Relaxed structures from a DFT study of the reaction Si-H + H2O → Si-OH + H2 of one molecule with one Si-H bond in hydrogenated amorphous silicon, with 10% H (modelled as H12Si108)

They can include metastable forms, forms that only their symmetry keeps from distorting, and reference structures, such as a clean host or a free molecule. Many lattices were held, and may come from another functional. Learned potentials proposed many of the starting structures, and made any amorphous part.

A cell of the film after the gas was taken out (12 H and 108 Si atoms), relaxed in r2SCAN+rVV10:
120
Lattice="13.5731 0.2809 -0.1255 0.2768 13.2642 -0.0296 -0.1275 -0.0315 12.9481" pbc="T T T"
Si 0.38 1.592 0.123
Si 2.97 10.148 0.126
Si 12.794 11.529 0.059
H 11.348 1.045 0.191
H 12.427 10.097 0.204
Si 1.556 3.536 0.383
Si 7.306 3.401 0.506
H 12.499 7.931 0.61
Si 10.806 2.354 0.653
H 11.907 3.35 0.752
Si 8.778 8.722 1.072
Si 0.312 7.35 1.198
Si 6.87 7.302 1.174
Si 9.065 12.736 1.222
Si 3.404 2.357 1.305
Si 7.18 1.183 1.424
Si 7.658 10.799 1.379
Si 0.888 5.187 1.907
Si 3.146 5.815 1.918
H 11.929 5.951 1.869
Si 7.47 5.145 2.011
Si 2.961 11.369 2.169
Si 12.814 12.353 2.252
Si 0.209 0.817 2.415
Si 2.62 0.497 2.535
H 11.434 9.591 2.459
Si 10.36 8.609 2.813
Si 10.439 1.967 2.885
Si 3.961 3.946 2.977
Si 1.123 8.546 3.038
Si 10.565 12.888 2.968
Si 11.197 6.427 3.073
Si 5.723 8.107 3.116
Si 3.378 7.67 3.267
Si 0.953 10.831 3.342
Si 6.56 10.28 3.434
Si 9.322 5.21 3.503
Si 6.567 0.795 3.652
Si 12.592 2.472 3.796
Si 6.003 4.612 3.759
Si 4.465 11.095 3.928
Si 0.293 4.198 4.053
Si 4.349 0.141 4.207
Si 9.137 3.056 4.462
Si 8.811 12.824 4.614
Si 6.851 2.79 4.838
Si 2.545 4.108 4.894
Si 12.601 6.179 4.948
Si 6.381 6.652 4.854
Si 9.591 8.948 5.017
Si 0.616 7.543 5.051
Si 8.672 6.714 5.157
Si 2.71 6.554 5.261
Si 7.968 10.672 5.293
Si 1.216 11.126 5.688
Si 9.647 1.246 5.907
Si 11.989 1.499 5.91
Si 3.48 10.405 5.957
Si 4.452 0.709 6.467
Si 11.386 9.046 6.595
Si 0.155 9.208 6.611
Si 3.058 2.641 6.705
Si 3.586 8.141 6.734
Si 0.386 13.078 6.803
Si 5.617 7.191 6.95
Si 6.212 2.199 7.081
Si 11.657 6.739 7.059
Si 9.442 5.985 7.214
Si 6.867 10.806 7.447
Si 4.633 11.785 7.499
Si 1.389 1.571 7.84
Si 8.42 1.858 7.799
Si 11.587 2.668 7.947
Si 4.545 3.451 8.304
Si 9.58 3.857 8.299
Si 6.606 8.679 8.417
Si 4.83 5.759 8.648
Si 8.736 7.738 8.611
Si 10.258 9.582 8.573
Si 0.923 8.489 8.808
Si 8.652 11.331 8.898
Si 13.46 12.765 8.887
Si 3.202 7.619 8.979
Si 12.818 7.179 9.129
Si -0.009 2.904 9.162
Si 8.964 0.319 9.458
Si 3.342 11.603 9.493
Si 11.308 0.882 9.57
Si 1.696 0.253 9.707
Si 1.137 10.638 9.764
Si 0.293 4.997 10.148
Si 4.989 8.598 10.274
Si 11.366 8.654 10.432
Si 9.789 4.583 10.547
Si 6.393 5.627 10.486
Si 3.977 2.983 10.611
Si 8.545 6.546 10.585
Si 7.62 1.47 11.049
Si 12.544 2.275 11.013
H 12.371 9.529 11.096
Si 8.347 10.486 11.074
Si 6.194 3.449 11.269
Si 12.01 4.553 11.271
H 1.214 8.241 11.298
Si 2.302 4.545 11.412
Si 4.42 10.567 11.356
Si 9.332 8.401 11.749
H 9.496 11.24 11.673
Si 1.83 0.246 12.002
Si 1.177 11.328 12.035
Si 9.032 2.987 12.139
Si 5.477 7.058 12.06
H 11.644 12.132 12.125
Si 3.945 1.243 12.217
Si 6.473 11.237 12.276
Si 6.084 0.294 12.433
H 11.976 5.131 12.649
Si 3.352 6.28 12.608
Si 1.834 8.021 12.651
H 9.554 12.767 12.818
